Relaxed structures: Al3Sn on amorphous HfO2

The learned potential PET-MAD made the oxide and the electrode by melting and quenching. DFT then relaxed the atoms toward forces of 0.1 eV/Å.

A periodic stack of oxide and electrode (Al47Hf42O84Sn16), relaxed in r2SCAN:
189
Lattice="10.5 0 0 0 10.5 0 0 0 26.8549" pbc="T T T"
O 10.486 10.11 0.014
O 8.789 2.863 0.096
Hf 5.319 0.259 0.195
Hf 3.917 5.727 0.247
O 7.289 9.787 0.583
O 1.178 2.17 0.947
Hf 6.914 6.844 0.973
O 0.22 7.788 1.045
O 4.808 9.37 1.496
O 0.537 4.643 1.572
O 2.101 9.943 1.603
O 3.366 4.273 1.723
O 5.567 5.667 1.662
O 3.214 6.888 1.788
O 5.995 1.256 1.923
O 8.97 0.721 1.981
Hf 0.108 9.649 2.074
O 8.576 6.354 2.206
Hf 0.03 6.373 2.389
Hf 1.835 3.257 2.563
Hf 6.979 9.897 2.603
O 6.682 7.916 2.715
Hf 3.355 8.773 2.745
O 8.953 8.884 3.022
Hf 4.266 5.42 3.295
O 1.123 7.931 3.376
O 2.926 1.797 3.509
Hf 4.927 1.798 3.508
O 0.477 0.456 3.554
O 5.422 3.753 3.617
Hf 9.207 1.486 3.91
O 0.264 3.04 3.935
O 5.17 10.246 3.895
O 2.454 4.662 4.078
O 4.207 7.333 4.13
Hf 8.172 7.408 4.188
O 7.629 0.363 4.322
O 8.16 3.183 4.415
O 9.886 6.073 4.383
O 2.561 9.634 4.558
O 6.729 5.976 4.749
Hf 1.675 0.906 5.122
Hf 9.723 4.301 5.223
O 5.692 1.935 5.399
Hf 1.285 8.186 5.397
O 6.881 8.464 5.372
Hf 6.455 3.959 5.456
O 9.741 8.499 5.601
O 4.6 5.097 5.658
O 10.084 1.156 5.785
Hf 5.302 7.214 5.805
Hf 6.101 10.403 5.771
Hf 2.628 4.653 6.126
O 2.227 6.603 6.058
O 2.709 2.346 6.223
O 8.201 4.631 6.48
O 4.684 9.074 6.517
O 0.63 4.253 6.607
O 1.28 9.95 6.638
Hf 9.572 10.01 6.947
O 7.674 0.191 7.004
Al 3.36 1.85 7.897
Al 8.095 4.957 8.264
Al 4.49 9.662 8.274
Al 0.314 4.388 8.451
Al 1.695 10.083 8.459
Sn 6.025 3.083 8.614
Sn 7.944 7.727 8.642
Al 0.363 7.186 8.684
Al 7.055 0.18 8.785
Sn 5.014 6.649 8.801
Al 8.865 2.53 9.239
Sn 3.073 4.394 9.171
Al 1.049 1.997 9.51
Al 2.738 7.911 9.628
Al 9.706 10.251 9.809
Al 6.932 6.319 10.866
Al 9.498 7.487 11.039
Al 1.177 5.834 11.083
Sn 3.458 1.646 11.439
Al 9.221 4.542 11.386
Sn 6.175 3.78 11.587
Sn 6.467 0.633 11.662
Sn 1.565 9.936 11.702
Al 9.444 1.823 11.877
Al 3.427 4.581 12.07
Al 1.131 3.312 12.316
Sn 5.797 8.347 12.299
Al 2.958 7.471 12.356
Al 8.952 9.774 12.466
Al 8.343 6.582 13.281
Al 0.396 7.746 13.385
Al 4.775 6.232 13.969
Al 6.774 2.392 14.125
Al 9.136 3.911 14.105
Sn 4.472 0.691 14.516
Sn 1.442 0.973 14.487
Al 9.124 1.218 14.869
Sn 4.231 3.785 15.098
Al 2.256 6.37 15.083
Al 6.634 7.782 15.093
Al 8.979 9 15.097
Al 1.22 3.8 15.15
Al 6.962 4.995 15.274
Al 3.995 8.468 15.331
Al 10.05 6.123 15.471
Al 1.22 8.889 15.767
Al 6.899 0.715 16.391
Al 4.217 1.718 17.295
Al 6.032 8.852 17.422
Al 8.534 4.949 17.543
Sn 9.238 2.16 17.701
Sn 3.164 5.832 17.746
Al 10.07 7.797 17.721
Al 5.85 5.277 17.831
Al 3.463 9.682 17.768
Sn 1.732 2.833 17.915
Al 0.81 10.303 18.039
Al 6.527 2.678 18.209
Al 8.491 9.894 18.321
Al 0.428 5.371 18.593
Al 7.627 7.122 18.765
Sn 1.941 7.994 19.419
Al 4.772 7.973 19.547
O 5.975 2.037 19.897
Hf 4.288 3.257 20.006
O 8.356 10.318 20.123
O 0.292 5.16 20.43
O 7.773 7.123 20.576
O 5.629 9.144 20.661
O 3.013 4.667 20.823
Hf 6.56 0.415 20.894
O 5.066 6.769 20.855
Hf 10.208 0.094 21.011
Hf 1.315 3.465 20.974
O 3.031 2.108 21.137
O 10.399 2.078 21.35
Hf 9.419 6.284 21.479
O 5.425 4.116 21.587
O 1.642 10.225 21.589
O 10.036 8.526 21.763
O 8.569 4.556 21.925
Hf 6.46 7.817 22.031
O 7.459 1.667 22.187
Hf 4.112 5.64 22.226
Hf 1.56 8.316 22.424
O 5.159 0.627 22.452
Hf 3.211 0.59 22.581
Hf 7.034 3.581 22.645
O 7.242 9.596 22.728
O 2.411 6.54 22.834
O 9.825 0.336 22.997
O 1.157 3.597 22.971
O 10.464 6.234 23.239
O 8.12 7.162 23.163
O 3.279 9.119 23.226
O 5.15 7.133 23.454
Hf 10.064 2.308 23.572
Hf 9.102 9.007 23.736
O 3.558 4.482 23.825
Hf 6.689 0.772 24.039
O 5.646 2.638 24.169
O 7.196 4.838 24.237
Hf 1.559 5.215 24.24
O 0.653 8.798 24.156
O 2.758 1.389 24.322
O 8.155 2.466 24.296
O 9.995 4.125 24.732
Hf 8.916 5.971 24.757
Hf 4.17 8.244 24.932
O 8.284 10.362 24.989
Hf 3.864 2.983 25.133
O 5.336 9.93 25.134
O 0.305 1.751 25.398
O 9.221 7.853 25.456
O 2.75 6.745 25.584
Hf 7.071 3.615 25.858
O 2.173 3.983 25.894
O 0.361 5.959 25.883
O 2.565 9.292 25.927
Hf 0.839 7.967 26.021
O 6.716 1.523 26.172
O 5.105 4.127 26.325
Hf 1.837 0.639 26.449
O 5.282 7.186 26.417
O 7.858 5.483 26.55
Hf 0.189 3.627 26.633
O 3.726 1.471 26.72
Hf 8.654 0.772 26.78

A periodic stack of oxide and electrode (Al47Hf42O84Sn16), relaxed in r2SCAN:
189
Lattice="10.5 0 0 0 10.5 0 0 0 26.9686" pbc="T T T"
Hf 7.469 6.158 0.045
O 0.788 0.951 0.064
O 4.702 1.009 0.122
O 6.486 9.217 0.193
Hf 7.788 0.235 0.422
O 1.188 5.694 0.406
O 7.161 2.188 0.554
O 9.421 9.067 0.658
Hf 2.737 7.31 0.778
O 3.743 9.071 1.135
O 4.817 3.37 1.321
O 2.697 1.256 1.632
O 9.785 3.486 1.604
O 4.448 6.599 1.68
O 7.101 7.312 1.665
O 7.114 4.861 1.841
Hf 0.556 1.581 1.938
O 8.906 0.982 2.031
Hf 5.584 8.583 1.957
Hf 4.69 1.461 2.15
Hf 0.519 5.056 2.232
O 6.417 10.459 2.25
O 9.477 6.47 2.271
O 1.511 7.268 2.379
Hf 10.232 8.465 2.425
Hf 8.018 3.119 2.508
Hf 4.664 4.816 2.671
O 0.843 10.233 2.743
O 1.33 3.223 2.805
O 2.718 5.182 3.055
O 8.569 8.848 3.372
O 6.422 2.092 3.549
Hf 7.697 6.514 3.461
O 4.098 0.229 3.653
Hf 7.921 0.206 3.941
O 4.002 2.938 3.914
O 6.049 8.115 3.915
O 8.473 4.553 3.982
O 5.878 5.426 4.176
O 9.059 1.856 4.347
O 0.607 5.314 4.314
Hf 2.205 10.09 4.35
O 0.733 8.384 4.371
Hf 2.108 6.739 4.518
Hf 2.034 3.611 4.637
O 1.577 1.527 4.689
O 3.383 8.328 4.681
Hf 5.011 1.581 5.17
O 8.959 6.905 5.192
O 6.36 0.035 5.263
O 3.315 5.22 5.482
Hf 5.134 8.873 5.565
O 9.173 10.143 5.607
Hf 9.334 4.94 5.736
O 0.213 3.408 5.811
Hf 10.349 1.363 5.892
O 3.768 0.111 6.065
Hf 5.312 5.139 6.12
Hf 10.126 8.409 6.131
O 1.211 10.061 6.193
O 1.214 6.95 6.355
O 5.299 3.063 6.492
O 7.431 4.864 6.529
O 5.601 7.146 6.498
Al 2.527 10.431 7.466
Sn 2.36 2.863 8.089
Al 1.65 6.593 8.062
Al 5.465 2.893 8.376
Al 7.406 4.937 8.405
Al 5.914 7.268 8.366
Sn 8.279 2.012 8.464
Al 8.661 7.517 8.638
Sn 6.413 10.065 8.654
Al 3.522 8.441 8.899
Al 0.331 0.992 8.98
Sn 10.197 4.872 8.957
Al 3.899 5.399 8.986
Al 0.637 8.863 9.091
Al 4.035 0.903 9.512
Al 8.877 9.575 10.509
Al 1.761 2.763 10.786
Al 9.466 1.801 11.215
Al 1.966 5.879 11.152
Al 8.981 6.75 11.25
Al 4.841 6.721 11.333
Sn 6.521 1.618 11.596
Al 6.594 8.745 11.636
Sn 3.25 9.058 11.61
Al 4.049 4.17 11.737
Sn 7.025 4.691 11.723
Al 0.529 8.528 11.841
Al 10.11 4.275 11.892
Al 3.652 1.386 12.15
Al 1.027 1.633 13.101
Al 9.391 10.37 13.145
Al 0.241 6.385 13.452
Al 2.978 5.898 13.71
Sn 7.465 7.158 13.983
Sn 5.761 10.092 14.095
Al 1.111 8.943 14.435
Sn 7.073 3.51 14.529
Al 0.849 3.884 14.671
Sn 3.832 3.341 14.801
Al 3.051 0.416 14.868
Al 3.61 8.08 15.208
Al 7.901 0.822 15.326
Al 5.258 5.822 15.296
Al 9.144 5.43 15.432
Al 0.295 0.757 15.529
Al 9.291 8.939 15.91
Al 1.18 6.657 16.1
Al 9.35 3.002 16.462
Al 7.249 7.232 16.868
Al 5.197 9.514 17.081
Sn 3.071 1.2 17.608
Al 3.531 5.783 17.615
Sn 6.372 1.549 17.742
Sn 1.546 3.989 17.705
Al 9.364 0.783 17.936
Al 2.733 8.377 17.945
Sn 6.159 4.735 17.976
Al 9.362 5.157 18.119
Sn 10.178 8.01 18.416
Al 7.436 9.421 18.593
Al 5.205 7.52 18.876
Al 1.087 10.323 19.095
Al 7.793 6.802 19.513
O 9.018 2.761 20.327
O 2.027 2.522 20.423
O 7.108 9.811 20.367
Hf 3.691 1.476 20.621
Hf 7.6 1.33 20.673
O 5.638 2.137 20.654
O 5.105 7.706 20.722
O 0.997 0.089 20.906
O 5.433 4.785 21.114
Hf 8.689 4.619 21.184
O 2.481 5.923 21.192
Hf 0.33 2.196 21.287
O 7.758 6.514 21.299
O 0.128 4.422 21.416
O 3.998 10.223 21.392
Hf 5.703 9.398 21.72
Hf 4.271 6.183 21.82
O 9.271 0.751 22.05
O 9.93 7.582 22.071
Hf 0.907 6.118 22.319
Hf 5.541 3.289 22.391
O 7.607 3.395 22.353
Hf 0.213 9.422 22.412
O 6.617 0.673 22.476
O 3.761 2.27 22.554
O 1.812 8.136 22.656
O 1.017 2.208 23.173
O 4.19 4.629 23.317
Hf 8.176 7.219 23.271
O 9.221 5.379 23.36
O 6.483 8.536 23.397
O 4.17 7.218 23.652
O 8.98 9.238 23.699
O 1.64 5.063 23.846
O 6.682 5.737 23.828
Hf 8.069 0.68 23.875
Hf 2.688 3.199 24.079
O 0.854 9.966 24.326
O 9.038 2.398 24.447
O 6.245 2.812 24.396
Hf 7.885 4.138 24.46
Hf 2.481 8.141 24.561
O 0.535 7.217 24.818
Hf 4.807 5.644 25.028
Hf 0.39 1.528 25.102
O 2.579 1.44 25.215
O 6.706 0.269 25.307
Hf 5.776 8.952 25.309
O 3.871 9.479 25.27
O 8.382 7.519 25.518
O 0.972 3.384 25.575
Hf 0.438 5.276 25.586
O 9.197 0.286 25.741
O 3.937 3.841 25.662
Hf 9.986 8.831 25.698
O 3.143 6.62 25.862
O 6.439 4.619 26.137
O 8.994 4.994 26.052
O 5.826 7.063 26.116
Hf 5.517 2.71 26.344
O 1.63 8.781 26.585
Hf 2.791 0.192 26.827

A periodic stack of oxide and electrode (Al47Hf42O84Sn16), relaxed in r2SCAN:
189
Lattice="10.5 0 0 0 10.5 0 0 0 26.7152" pbc="T T T"
Hf 4.399 3.543 0.051
Hf 2.854 10.46 0.327
O 1.145 1.033 0.388
Hf 1.048 4.845 0.38
O 5.977 1.35 0.505
Hf 6.406 9.871 0.561
O 7.521 5.296 0.849
O 9.889 6.906 1.033
O 7.141 8.02 1.046
O 2.66 3.848 1.207
O 1.923 6.48 1.352
O 8.067 2.562 1.539
O 10.241 3.913 1.518
O 4.482 6.689 1.613
Hf 10.127 1.652 1.667
O 3.439 1.05 1.928
O 5.03 3.243 1.901
O 2.531 9.147 1.922
Hf 0.636 8.185 2.088
O 10.133 10.034 2.151
O 7.391 0.107 2.298
Hf 8.391 4.471 2.349
O 5.217 9.361 2.328
Hf 6.353 1.815 2.691
Hf 6.067 7.568 2.748
O 1.208 1.978 2.911
Hf 3.11 2.903 3.023
Hf 3.173 6.135 3.141
Hf 3.686 10.128 3.407
O 1.787 4.696 3.494
O 7.094 5.914 3.461
O 9.383 1.596 3.692
O 7.153 3.41 3.702
Hf 8.703 9.989 3.74
O 9.585 5.273 3.799
O 1.828 7.49 3.777
O 9.913 8.126 3.834
O 4.673 1.431 3.968
O 4.19 4.492 4.049
O 7.442 8.406 4.039
O 4.676 7.081 4.249
O 1.957 10.154 4.476
O 7.199 0.961 4.756
Hf 0.72 1.313 4.822
Hf 8.545 6.731 4.861
O 2.337 2.666 5.016
Hf 0.638 4.668 5.08
Hf 5.974 5.011 5.079
O 4.708 9.614 5.192
O 10.025 10.177 5.346
Hf 8.184 2.726 5.395
Hf 0.965 8.571 5.388
O 10.182 2.977 5.66
O 7.938 4.712 5.748
O 5.668 3.14 5.863
O 10.496 6.524 5.85
Hf 5.487 0.88 5.968
O 6.671 6.88 5.987
Hf 4.749 7.883 6.268
Hf 3.634 3.451 6.401
O 2.713 7.941 6.354
O 1.909 4.683 6.645
O 4.571 5.521 6.574
O 3.921 1.564 6.887
Al 10.09 6.988 7.635
Al 7.426 7.162 7.666
Sn 1.438 0.322 7.805
Al 2.072 8.049 8.14
Sn 7.375 2.015 8.294
Sn 6.389 9.605 8.27
Al 1.787 5.178 8.381
Al 4.534 5.614 8.406
Sn 7.134 4.859 9.139
Al 9.874 4.874 9.396
Sn 9.875 1.304 9.476
Al 3.672 3.367 9.473
Al 4.493 8.035 9.548
Al 8.711 9.157 9.689
Sn 3.563 0.458 9.823
Al 0.141 7.422 10.267
Al 1.219 3.195 10.539
Al 5.962 1.909 10.696
Al 6.92 7.376 10.87
Al 2.342 8.621 11.028
Sn 3.228 5.615 11.307
Al 6.878 10.117 11.776
Sn 5.999 4.452 11.867
Al 0.028 5.273 11.953
Al 1.909 0.731 12.106
Sn 9.631 0.466 12.303
Al 4.872 8.263 12.328
Al 4.616 0.566 12.863
Sn 10.011 8.012 12.999
Al 1.163 3.204 13.306
Sn 8.367 4.511 13.556
Al 7.199 7.55 13.674
Al 2.599 8.764 13.74
Al 1.986 5.891 13.895
Sn 4.167 3.933 14.532
Sn 7.011 0.157 14.622
Al 2.731 1.309 14.672
Al 9.492 2.008 14.735
Al 4.489 7.052 14.851
Sn 0.64 10.079 15.433
Al 0.234 7.157 15.542
Al 6.79 2.866 15.557
Al 6.848 5.688 15.552
Al 4.378 9.863 15.558
Al 0.273 4.311 15.676
Al 6.842 8.372 16.324
Al 2.558 5.853 16.569
Al 8.825 10.164 17.05
Al 4.027 2.397 17.113
Al 10.492 1.927 17.3
Al 8.948 6.369 17.305
Al 4.239 7.606 17.704
Al 6.999 4.399 17.875
Al 1.694 3.781 18.053
Sn 3.751 10.337 18.22
Sn 7.751 1.821 18.328
Al 1.017 7.185 18.314
Al 4.372 4.752 18.372
Al 0.933 10.011 18.372
Al 9.654 4.222 18.73
Al 6.663 6.945 18.698
Al 6.485 9.82 18.885
Al 9.014 8.456 18.965
O 1.204 6.672 20.083
O 4.28 4.688 20.199
O 0.9 10.386 20.16
O 9.525 4.659 20.544
O 6.509 6.589 20.496
O 6.08 9.794 20.708
O 9.431 8.388 20.757
O 1.714 3.05 20.884
O 6.607 3.06 20.945
Hf 1.071 4.875 21.018
O 3.235 8.185 20.976
Hf 7.585 4.883 21.149
Hf 1.04 8.523 21.058
Hf 4.414 6.498 21.242
Hf 4.218 9.892 21.438
Hf 7.489 8.352 21.467
Hf 1.051 1.339 21.623
O 3.63 1.364 21.613
Hf 4.684 3.232 21.703
O 9.626 1.635 21.896
O 2.804 5.688 22.203
Hf 7.683 1.85 22.415
O 5.469 7.891 22.433
O 5.627 5.068 22.463
O 8.176 6.5 22.521
O 1.857 9.871 22.459
O 7.855 9.902 22.705
O 7.971 3.847 22.928
O 0.527 7.735 22.941
O 0.507 4.881 22.994
O 5.648 2.018 23.088
O 4.513 10.092 23.432
O 1.667 1.892 23.461
O 3.643 3.536 23.531
Hf 9.81 6.307 23.813
Hf 3.695 1.443 23.9
Hf 2.337 5.03 24.126
Hf 6.748 4.972 24.231
O 7.986 1.472 24.352
Hf 5.134 8.355 24.373
Hf 1.431 8.938 24.372
O 3.198 7.616 24.557
Hf 8.469 9.918 24.634
O 10.443 10.366 24.577
O 2.462 0.096 24.997
O 6.157 6.697 25.043
O 9.119 7.965 24.993
O 8.564 5.361 25.119
Hf 0.739 1.686 25.25
O 0.91 6.121 25.317
O 6.599 9.372 25.255
O 1.445 3.633 25.476
O 6.2 3.641 25.629
O 3.756 1.9 25.912
O 3.533 5.328 25.914
Hf 7.641 2.145 26.238
O 9.65 2.35 26.258
O 1.636 8.653 26.45
O 4.421 9.039 26.475
O 8.232 0.164 26.569
Hf 8.278 6.84 26.601
Hf 3.244 7.289 26.709

A periodic stack of oxide and electrode (Al47Hf42O84Sn16), relaxed in r2SCAN:
189
Lattice="10.5 0 0 0 10.5 0 0 0 26.635" pbc="T T T"
O 9.428 0.28 0.043
O 8.845 8.332 0.088
O 4.622 0.347 0.228
Hf 5.555 4.408 0.286
Hf 3.053 1.737 0.528
Hf 3.345 7.002 0.487
Hf 7.282 7.099 0.682
O 1.15 1.077 0.839
O 9.157 6.003 1.065
O 7.082 10.292 1.1
O 8.971 2.827 1.218
O 5.365 7.755 1.189
O 1.6 6.257 1.401
O 0.494 9.156 1.521
O 4.101 5.426 1.588
O 3.059 8.741 1.553
Hf 7.165 1.9 1.837
O 6.827 5.363 1.817
Hf 5.008 9.692 1.837
Hf 9.061 9.524 1.94
O 5.425 3.14 2.025
O 2.739 3.023 2.062
Hf 8.983 4.547 2.395
O 3.343 0.57 2.48
O 7.896 7.99 2.543
Hf 2.3 4.901 2.8
O 8.671 0.741 2.894
O 0.341 3.832 2.865
Hf 1.785 9.769 2.971
O 5.835 0.903 3.16
Hf 5.367 5.034 3.308
O 7.638 3.322 3.37
Hf 4.129 2.338 3.537
O 4.967 9.048 3.733
O 1.016 0.894 4.009
O 8.932 5.729 4.045
O 10.166 9.186 3.956
O 3.571 5.905 4.179
Hf 0.76 2.748 4.502
Hf 7.864 7.457 4.451
O 1.094 5.559 4.555
O 6.053 6.642 4.555
O 2.286 8.582 4.581
O 2.69 3.449 4.652
O 5.466 3.593 4.697
Hf 9.072 0.389 4.864
O 7.62 9.397 4.875
O 9.397 2.406 5.133
Hf 4.253 7.712 5.072
Hf 5.785 10.405 5.083
O 4.104 1.088 5.305
Hf 7.355 3.17 5.419
O 7.273 1.187 5.687
Hf 0.606 8.518 5.831
Hf 9.93 5.502 5.91
O 9.335 7.454 5.924
Hf 2.524 5.14 5.984
O 8.217 4.627 6.348
O 5.126 8.996 6.281
O 0.762 3.892 6.416
O 10.22 10.257 6.42
O 3.866 6.53 6.702
Al 3.188 1.208 6.837
O 1.129 6.647 6.769
Al 1.427 2.872 7.825
Sn 5.32 2.99 7.981
Al 10.489 0.278 8.15
Sn 2.424 9.424 8.346
Al 3.971 7.028 8.465
Al 1.229 6.81 8.629
Sn 7.705 1.202 8.731
Sn 6.122 9.004 8.991
Sn 6.316 5.543 9.121
Al 2.878 4.693 9.287
Sn 9.36 5.541 9.259
Al 9.348 8.493 9.257
Al 3.933 1.047 9.429
Al 9.851 2.776 9.417
Al 1.851 2.455 10.775
Al 5.234 3.226 10.857
Sn 10.026 0.303 11.111
Al 5.99 0.465 11.205
Al 5.159 7.245 11.287
Al 7.953 2.427 11.473
Al 7.645 8.731 11.458
Sn 2.128 7.26 11.603
Al 7.252 4.953 11.778
Sn 2.945 10.375 11.838
Al 10.074 4.139 11.918
Al 9.694 6.946 11.901
Al 2.91 4.515 12.034
Al 7.928 0.332 13.26
Al 6.819 7.114 13.362
Al 2.459 2.257 13.571
Al 5.16 3.87 13.594
Al 5.122 0.912 13.666
Al 4.088 6.624 13.709
Al 8.823 5.485 14.216
Al 1.433 8.182 14.158
Sn 0.192 0.333 14.261
Al 9.203 8.238 14.501
Al 0.26 3.639 14.597
Sn 7.591 2.829 14.806
Al 3.399 9.903 15.057
Al 2.928 4.568 15.169
Sn 6.394 9.264 15.204
Al 6.154 5.647 15.501
Al 4.144 2.121 15.83
Al 0.45 6.193 15.753
Al 3.16 7.216 16.116
Al 8.79 9.149 17.14
Sn 0.772 0.424 17.154
Sn 10.492 3.591 17.514
Al 8.506 1.445 17.703
Sn 6.961 3.93 17.746
Al 3.608 10.343 17.696
Al 2.814 3.348 17.845
Al 6.495 7.392 17.778
Al 4.494 5.487 17.882
Al 6.383 10.163 17.927
Sn 9.157 6.307 18.013
Al 0.887 8.245 18.097
Al 1.826 5.783 18.549
Al 5.046 2.026 18.621
Al 3.854 7.932 18.725
O 9.003 1.442 19.451
Al 2.409 1.326 19.624
O 0.444 8.728 19.855
Hf 10.365 0.104 20.151
O 5.395 2.079 20.436
O 1.623 5.669 20.436
O 3.888 7.988 20.589
Hf 7.383 1.605 20.683
O 7.717 3.53 20.827
Hf 10.471 6.991 20.904
O 5.806 5.55 20.985
Hf 3.963 5.937 21.055
O 6.226 9.918 21.125
O 3.186 0.733 21.235
O 8.502 7.412 21.176
O 3.332 4.02 21.329
O 8.718 10.419 21.401
Hf 1.241 3.925 21.649
Hf 7.677 5.329 21.682
Hf 4.355 9.577 21.727
O 9.865 5.182 21.789
O 0.592 0.31 22.043
Hf 4.325 2.447 22.118
Hf 7.47 8.788 22.294
O 0.882 7.618 22.456
O 10.322 2.809 22.618
O 7.456 1.65 22.728
Hf 9.446 0.992 23.124
O 3.839 6.428 23.057
O 6.974 6.859 23.051
O 2.495 2.584 23.172
O 2.849 9.165 23.204
O 5.505 8.841 23.302
Hf 2.106 0.568 23.367
O 4.334 0.721 23.357
O 1.468 4.905 23.376
O 7.817 4.349 23.508
O 5.156 3.412 23.639
O 8.52 9.656 23.84
Hf 2.109 7.268 23.915
Hf 9.779 4.483 23.952
Hf 6.884 2.631 24.432
O 9.914 6.383 24.508
Hf 5.555 6.897 24.46
O 0.383 0.58 24.577
O 8.969 2.3 24.803
Hf 2.956 4.091 24.796
O 6.42 0.657 24.983
Hf 4.647 9.977 24.968
O 3.874 8.009 25.329
O 2.667 0.164 25.417
O 4.431 5.466 25.522
O 2.083 5.842 25.582
O 1.175 8.109 25.623
O 6.43 8.445 25.618
Hf 7.802 9.896 25.716
O 1.746 2.875 25.841
O 10.229 4.339 25.941
O 6.777 5.829 25.851
O 4.169 3.078 26.143
Hf 0.857 9.955 26.254
Hf 10.271 2.34 26.424
Hf 0.117 6.364 26.355
O 6.818 2.885 26.481

A periodic stack of oxide and electrode (Al47Hf42O84Sn16), relaxed in r2SCAN:
189
Lattice="10.5 0 0 0 10.5 0 0 0 27.0157" pbc="T T T"
O 3.987 3.766 -0.002
O 3.24 1.299 0.08
Hf 1.197 1.199 0.24
Hf 6.056 4.009 0.175
Hf 0.22 8.653 0.202
Hf 2.402 4.928 0.395
O 9.917 2.306 0.612
Hf 8.005 1.289 0.751
O 7.914 5.273 0.869
O 6.002 2.102 1.014
O 1.795 9.899 0.995
O 9.523 10.167 1.176
O 0.201 4.671 1.374
O 1.579 7.532 1.362
O 9.728 7.52 1.8
O 4.29 9.183 1.758
O 7.015 10.25 1.754
O 7.058 7.434 1.911
O 1.459 2.233 2.029
O 5.801 4.565 2.13
O 2.515 5.413 2.254
O 8.095 2.656 2.359
Hf 8.464 8.938 2.519
Hf 10.083 3.125 2.739
Hf 0.717 6.189 2.713
Hf 2.494 8.909 2.724
O 4.321 1.178 2.923
Hf 5.89 2.675 2.993
Hf 7.325 5.64 2.997
Hf 5.541 10.083 3.179
O 9.358 5.04 3.548
O 1.715 0.024 3.645
Hf 2.613 2.055 3.651
O 1.508 7.577 4.044
O 1.212 3.706 4.064
O 6.978 9.048 4.111
O 9.61 9.338 4.131
O 6.597 1.196 4.235
O 4.228 3.313 4.158
O 4.133 8.97 4.215
O 9.68 1.874 4.337
O 6.936 3.94 4.456
O 5.347 6.071 4.529
O 7.889 6.819 4.627
Hf 0.259 0.294 5.1
O 1.805 1.734 5.5
Hf 4.979 7.731 5.523
Hf 7.852 2.048 5.592
Hf 5.144 4.364 5.605
Hf 8.229 8.828 5.734
O 0.604 5.535 5.814
Hf 9.053 5.639 5.759
O 8.755 0.259 6.098
Hf 1.355 3.649 6.112
Hf 1.325 7.465 6.113
O 9.118 3.605 6.309
O 3.282 7.379 6.332
O 9.67 7.515 6.275
O 3.183 4.341 6.451
O 1.02 9.466 6.459
O 6.066 2.74 6.554
O 6.368 8.773 6.625
Al 9.151 3.735 8.159
Al 5.598 2.435 8.276
Al 3.428 4.835 8.273
Sn 6.01 5.912 8.257
Al 1.172 9.636 8.334
Al 6.363 8.745 8.485
Sn 0.648 1.895 8.634
Al 8.896 6.271 8.839
Sn 3.935 10.29 8.781
Sn 7.978 1.26 8.972
Sn 1.522 6.751 9.1
Al 8.991 8.944 9.256
Al 3.259 2.45 9.386
Al 7.226 4.12 10.019
Al 0.147 4.603 10.347
Al 5.314 2.4 11.316
Al 1.121 1.845 11.372
Al 8.135 6.313 11.55
Sn 6.597 8.955 11.619
Sn 4.993 6.247 11.685
Sn 2.398 7.766 11.723
Sn 10.362 9.572 11.688
Sn 2.79 4.155 11.845
Sn 3.617 0.082 11.888
Sn 7.94 1.283 11.921
Al 0.098 6.351 12.583
Al 9.758 3.587 12.694
Al 6.929 4.072 12.744
Al 8.558 8.235 13.54
Al 0.111 1.065 13.778
Al 4.648 2.875 13.965
Al 1.732 3.249 14.45
Al 5.919 6.651 14.371
Al 8.694 5.648 14.584
Sn 5.321 9.431 14.707
Al 2.759 0.621 14.813
Al 8.55 0.144 15.129
Al 1.065 6.019 15.053
Al 3.773 5.133 15.26
Al 8.882 2.972 15.451
Al 6.263 1.526 15.626
Al 6.441 4.298 15.607
Sn 1.667 8.712 15.796
Al 8.334 7.95 16.156
Al 0.415 1.32 16.512
Al 4.177 7.391 16.603
Al 3.542 2.591 16.667
Al 1.245 4.098 16.95
Al 9.642 5.783 17.275
Al 8.417 10.425 17.739
Al 4.744 4.623 17.916
Al 10.375 8.445 18.014
Sn 6.289 8.478 18.037
Sn 5.28 0.854 18.24
Al 7.382 4.777 18.289
Al 2.402 0.842 18.384
Al 2.523 8.663 18.555
Al 9.995 3.567 18.994
Al 7.626 2.023 19.131
Al 1.189 6.159 19.061
Al 10.406 0.793 19.248
Al 2.569 3.718 19.314
Al 4.071 6.696 19.326
O 7.384 5.776 19.844
O 9.431 3.992 20.733
O 0.398 6.567 20.716
Hf 7.063 7.571 20.814
O 3.077 3.017 20.943
O 4.926 7.186 20.895
O 10.432 0.24 21.035
O 7.471 1.784 20.978
Hf 0.406 8.579 20.993
O 8.78 8.634 21.017
Hf 7.498 4.273 21.233
O 3.914 0.401 21.331
O 6.316 9.517 21.348
Hf 2.02 1.323 21.424
O 5.575 3.671 21.547
Hf 5.453 1.619 21.748
Hf 4.256 8.916 21.745
Hf 0.404 4.838 21.806
O 2.218 9.011 21.861
Hf 8.275 10.468 21.96
O 7.476 6.149 22.34
O 2.244 5.309 22.38
O 0.898 2.822 22.481
Hf 3.861 4.202 22.647
O 0.013 8.525 23.049
O 7.715 3.8 23.229
O 1.808 0.514 23.338
O 6.606 0.876 23.271
O 4.15 2.248 23.254
O 9.132 1.163 23.383
O 10.364 5.817 23.461
O 4.906 5.8 23.585
O 4.899 8.912 23.625
O 8.133 9.232 23.583
O 2.781 7.416 23.79
Hf 0.399 1.775 24.125
Hf 1.657 9.118 24.123
Hf 6.754 5.363 24.181
Hf 9.177 7.548 24.324
O 2.995 4.164 24.482
Hf 1.727 5.821 24.452
Hf 7.738 2.26 24.583
O 6.91 7.436 24.67
Hf 6.508 9.732 24.734
O 9.621 3.067 25.001
O 5.858 3.427 25.05
Hf 4.452 7.335 25.05
O 4.991 0.605 25.438
Hf 3.848 2.416 25.385
O 8.486 5.722 25.44
O 0.573 7.654 25.366
O 1.688 2.322 25.614
O 3.067 8.972 25.682
O 0.548 10.361 25.684
O 7.662 0.574 25.843
O 0.821 4.956 26.051
O 3.075 6.3 26.14
O 5.784 5.854 26.201
O 8.8 8.261 26.273
O 5.661 8.639 26.374
O 7.773 3.078 26.54
Hf 9.501 4.29 26.678
Hf 7.292 7.059 26.894
Hf 4.082 10.024 26.939
